Relaxed structures: F-43m BeTe(110) on C2/m Sb2AsS2(20-1)

4 cells of BeTe(110) on 2 of Sb2AsS2(20-1), with [1-10] along [010]; the film is strained by +1.3% and −1.2% in the plane and −0.1% along its normal. The learned potential PET-MAD placed the film on the substrate, for up to three pairs of terminations. DFT then relaxed up to 6 Å on each side of the interface, with the rest of the substrate held and the rest of the film rigid, and the same atoms of each slab alone.

The interface (20 As, 40 Be, 40 S, 40 Sb and 40 Te atoms), relaxed in r2SCAN+rVV10:
180
Lattice="3.9435 0 0 0 22.8737 0 0 0 60.48" pbc="T T F"
Sb 1.966 3.237 7.309
Sb 3.937 14.673 7.309
S 0 0.344 7.488
As 3.937 5.046 7.507
Sb 0.001 9.792 7.504
S 1.972 11.781 7.488
As 1.966 16.483 7.507
Sb 1.973 21.229 7.504
S 1.972 7.943 7.746
S 0 19.38 7.746
S 1.973 2.508 9.661
S 0.001 13.945 9.661
Sb 0 0.656 9.9
As 3.938 5.412 9.902
S 0.003 10.097 9.925
Sb 1.972 12.093 9.9
As 1.966 16.848 9.902
S 1.975 21.534 9.925
Sb 1.966 7.231 10.128
Sb 3.938 18.668 10.128
Sb 0 3.336 12.681
Sb 1.972 14.772 12.681
S 1.972 0.44 12.921
As 1.972 5.158 12.932
Sb 1.972 9.87 12.938
S 0 11.877 12.921
As 0 16.595 12.932
Sb 0 21.307 12.938
S 0 8.025 13.198
S 1.972 19.462 13.198
S 0 2.624 15.081
S 1.972 14.061 15.081
Sb 1.972 0.779 15.341
As 1.972 5.491 15.347
Sb 0 12.216 15.341
As 0 16.928 15.347
S 1.972 10.209 15.358
S 0 21.646 15.358
Sb 0 7.313 15.598
Sb 1.972 18.75 15.598
Sb 1.972 3.448 18.116
Sb 0 14.885 18.116
S 0 0.552 18.355
As 0 5.27 18.366
Sb 0 9.982 18.373
S 1.972 11.989 18.355
As 1.972 16.707 18.366
Sb 1.972 21.419 18.373
S 1.972 8.138 18.633
S 0 19.574 18.633
S 1.972 2.736 20.515
S 0 14.173 20.515
Sb 0 0.891 20.775
As 0 5.604 20.782
S 0 10.322 20.793
Sb 1.972 12.328 20.775
As 1.972 17.041 20.782
S 1.972 21.759 20.793
Sb 1.972 7.426 21.032
Sb 0 18.863 21.032
Sb 0 3.561 23.55
Sb 1.972 14.998 23.55
S 1.972 0.665 23.79
As 1.972 5.383 23.801
Sb 1.972 10.095 23.807
S 0 12.102 23.79
As 0 16.82 23.801
Sb 0 21.532 23.807
S 0 8.25 24.067
S 1.972 19.687 24.067
S 0 2.849 25.95
S 1.972 14.286 25.95
Sb 1.972 1.004 26.21
As 1.972 5.716 26.216
S 1.972 10.434 26.227
Sb 0 12.441 26.21
As 0 17.153 26.216
S 0 21.871 26.227
Sb 0 7.539 26.467
Sb 1.972 18.975 26.467
Sb 1.973 3.735 28.939
Sb 0.007 15.14 29.062
S 0.003 0.797 29.162
As 0.001 5.553 29.164
Sb 0.009 10.256 29.245
S 1.977 12.239 29.262
As 1.978 16.963 29.288
Sb 1.972 21.679 29.252
S 1.977 8.397 29.505
S 0.003 19.824 29.511
S 1.974 3.023 31.348
S 0.005 14.399 31.455
Sb 0.003 1.172 31.564
As 0.002 5.816 31.577
S 0.006 10.551 31.661
Sb 1.973 12.54 31.679
As 1.978 17.291 31.7
S 1.974 22.043 31.667
Sb 1.974 7.643 31.849
Sb 0.006 19.135 31.883
Te 0.039 11.634 35.022
Te 0.04 17.311 35.041
Te 0.044 0.159 35.053
Te 0.045 5.926 35.057
Be 2.016 4.755 35.615
Be 2.011 10.461 35.593
Be 2.012 16.151 35.601
Be 2.016 21.868 35.607
Be 0.043 1.504 37.096
Te 2.015 2.941 37.145
Be 0.043 7.239 37.117
Be 0.041 12.935 37.097
Be 0.041 18.642 37.098
Te 2.014 8.672 37.154
Te 2.013 14.367 37.157
Te 2.014 20.075 37.152
Te 0.042 0.104 39.126
Be 2.014 4.383 39.143
Te 0.042 5.825 39.132
Be 2.014 10.105 39.149
Te 0.042 11.543 39.13
Be 2.014 15.815 39.146
Te 0.042 17.254 39.13
Be 2.014 21.534 39.14
Be 0.042 1.518 41.126
Te 2.014 2.956 41.125
Be 0.042 7.236 41.126
Te 2.014 8.675 41.125
Be 0.042 12.955 41.126
Te 2.014 14.393 41.125
Be 0.042 18.673 41.126
Te 2.014 20.111 41.125
Te 0.042 0.097 43.118
Be 2.014 4.377 43.119
Te 0.042 5.815 43.118
Be 2.014 10.095 43.119
Te 0.042 11.534 43.118
Be 2.014 15.814 43.119
Te 0.042 17.252 43.118
Be 2.014 21.532 43.119
Be 0.042 1.518 45.113
Te 2.014 2.956 45.112
Be 0.042 7.236 45.113
Te 2.014 8.675 45.112
Be 0.042 12.955 45.113
Te 2.014 14.393 45.112
Be 0.042 18.673 45.113
Te 2.014 20.111 45.112
Te 0.042 0.097 47.105
Be 2.014 4.377 47.106
Te 0.042 5.815 47.105
Be 2.014 10.095 47.106
Te 0.042 11.534 47.105
Be 2.014 15.814 47.106
Te 0.042 17.252 47.105
Be 2.014 21.532 47.106
Be 0.043 1.53 49.074
Te 2.016 2.966 49.095
Be 0.043 7.248 49.074
Te 2.016 8.685 49.095
Be 0.043 12.967 49.074
Te 2.016 14.403 49.095
Be 0.043 18.685 49.074
Te 2.016 20.122 49.095
Te 0.044 0.094 51.061
Be 2.015 4.371 51.135
Te 0.044 5.813 51.061
Be 2.015 10.089 51.135
Te 0.044 11.531 51.061
Be 2.015 15.808 51.135
Te 0.044 17.25 51.061
Be 2.015 21.526 51.135
Be 0.043 1.938 52.563
Be 0.043 7.657 52.563
Be 0.043 13.375 52.563
Be 0.043 19.094 52.563
Te 2.016 3.065 53.205
Te 2.016 8.784 53.205
Te 2.016 14.502 53.205
Te 2.016 20.22 53.205

The strained slab of F-43m BeTe(110) alone (40 Be and 40 Te atoms), relaxed in r2SCAN+rVV10:
80
Lattice="3.9435 0 0 0 22.8737 0 0 0 32" pbc="T T F"
Te 0.041 0.215 6.899
Te 0.041 5.933 6.899
Te 0.041 11.652 6.899
Te 0.041 17.37 6.899
Be 2.013 4.793 7.533
Be 2.013 10.511 7.533
Be 2.013 16.23 7.533
Be 2.013 21.948 7.533
Be 0.041 1.526 8.974
Te 2.013 2.963 9.043
Be 0.041 7.244 8.974
Te 2.013 8.681 9.043
Be 0.041 12.963 8.974
Te 2.013 14.4 9.043
Be 0.041 18.681 8.974
Te 2.013 20.118 9.043
Te 0.041 0.125 11.01
Be 2.013 4.401 11.038
Te 0.041 5.843 11.01
Be 2.013 10.12 11.038
Te 0.041 11.562 11.01
Be 2.013 15.838 11.038
Te 0.041 17.28 11.01
Be 2.013 21.557 11.038
Be 0.041 1.534 13.011
Te 2.013 2.972 13.009
Be 0.041 7.252 13.011
Te 2.013 8.691 13.009
Be 0.041 12.971 13.011
Te 2.013 14.409 13.009
Be 0.041 18.689 13.011
Te 2.013 20.127 13.009
Te 0.041 0.113 15.003
Be 2.013 4.393 15.004
Te 0.041 5.831 15.003
Be 2.013 10.111 15.004
Te 0.041 11.55 15.003
Be 2.013 15.83 15.004
Te 0.041 17.268 15.003
Be 2.013 21.548 15.004
Be 0.041 1.534 16.997
Te 2.013 2.972 16.997
Be 0.041 7.252 16.997
Te 2.013 8.691 16.997
Be 0.041 12.971 16.997
Te 2.013 14.409 16.997
Be 0.041 18.689 16.997
Te 2.013 20.127 16.997
Te 0.041 0.113 18.99
Be 2.013 4.393 18.991
Te 0.041 5.831 18.99
Be 2.013 10.111 18.991
Te 0.041 11.55 18.99
Be 2.013 15.83 18.991
Te 0.041 17.268 18.99
Be 2.013 21.548 18.991
Be 0.042 1.546 20.959
Te 2.015 2.982 20.98
Be 0.042 7.264 20.959
Te 2.015 8.701 20.98
Be 0.042 12.982 20.959
Te 2.015 14.419 20.98
Be 0.042 18.701 20.959
Te 2.015 20.138 20.98
Te 0.043 0.11 22.946
Te 0.043 5.829 22.946
Te 0.043 11.547 22.946
Te 0.043 17.265 22.946
Be 2.014 4.387 23.02
Be 2.014 10.105 23.02
Be 2.014 15.824 23.02
Be 2.014 21.542 23.02
Be 0.042 1.954 24.448
Be 0.042 7.673 24.448
Be 0.042 13.391 24.448
Be 0.042 19.11 24.448
Te 2.015 3.081 25.09
Te 2.015 8.8 25.09
Te 2.015 14.518 25.09
Te 2.015 20.236 25.09
